Relaxed surfaces of CoFe2RhPd (I4mm)

Miller indices refer to the conventional cell with roughly a = 2.8 Å, c = 16.1 Å. A slab's termination, or an adsorbate's site, needn't be the most stable one. Unless it was free, the lattice is the bulk crystal's, which may come from another functional.

A (001) slab (2 Co, 4 Fe, 2 Pd and 2 Rh atoms, net moment 19 μB), relaxed in r2SCAN with the first 4 atoms held:
10
Lattice="2.8808 0 0 0 2.8808 0 0 0 28.0299" pbc="T T F"
Fe 1.44 1.44 11.584
Rh 0 0 13.033
Pd 1.44 1.44 14.997
Fe 0 0 16.598
Pd 0 0 7.204
Fe 1.44 1.44 8.774
Co 0 0 10.157
Co 1.44 1.44 17.973
Fe 0 0 19.418
Rh 1.44 1.44 20.831

A (105) slab (6 Co, 12 Fe, 6 Pd and 6 Rh atoms, net moment 56.7 μB), relaxed in r2SCAN with the first 10 atoms held:
30
Lattice="2.8808 0 0 -1.4404 10.6364 0 0 0 25.2338" pbc="T T F"
Rh 1.44 8.856 11.41
Fe 0 6.814 11.489
Co 1.44 4.784 11.578
Pd 1.44 0.64 11.68
Fe 0 2.794 11.704
Rh 1.44 6.905 13.53
Fe 0 4.863 13.609
Co 1.44 2.833 13.698
Fe 0 0.843 13.824
Pd 0 9.326 13.8
Fe 1.44 0.119 7.167
Rh 0 2.142 7.315
Pd 1.44 4.596 7.428
Fe 0 6.792 7.419
Co 1.44 8.724 7.463
Rh 0 0.25 9.265
Co 1.44 6.767 9.445
Fe 0 8.832 9.354
Fe 0 4.806 9.525
Pd 1.44 2.663 9.611
Rh 1.44 4.931 15.642
Co 1.44 0.874 15.827
Fe 0 2.887 15.756
Pd 0 7.363 15.935
Fe 1.44 9.504 15.933
Rh 1.44 2.937 17.774
Co 0 9.518 17.792
Fe 0 0.863 17.886
Pd 0 5.384 17.969
Fe 1.44 7.53 18.072

A (103) slab (5 Co, 10 Fe, 5 Pd and 5 Rh atoms, net moment 47.3 μB), relaxed in r2SCAN with the first 9 atoms held:
25
Lattice="2.8808 0 0 -1.4404 8.9407 0 0 0 26.3556" pbc="T T F"
Fe 0 6.714 11.051
Co 1.44 4.763 11.62
Fe 0 2.859 12.214
Pd 1.44 0.762 12.701
Rh 1.44 7.286 13.013
Fe 0 5.322 13.573
Co 1.44 3.371 14.142
Fe 0 1.467 14.736
Pd 0 8.31 15.223
Fe 0 5.448 7.436
Pd 1.441 3.331 7.55
Rh 0 1.09 8.14
Fe 0 8.08 8.419
Co 1.44 6.226 9.15
Fe 0 4.279 9.557
Pd 1.44 2.204 10.215
Rh 1.44 8.681 10.464
Rh 1.44 5.879 15.566
Fe 0 3.898 16.127
Co 1.44 1.939 16.65
Fe 1.441 8.91 17.264
Pd 0 6.834 17.8
Rh 1.44 4.411 18.073
Fe 0 2.395 18.636
Co 1.441 0.521 18.99
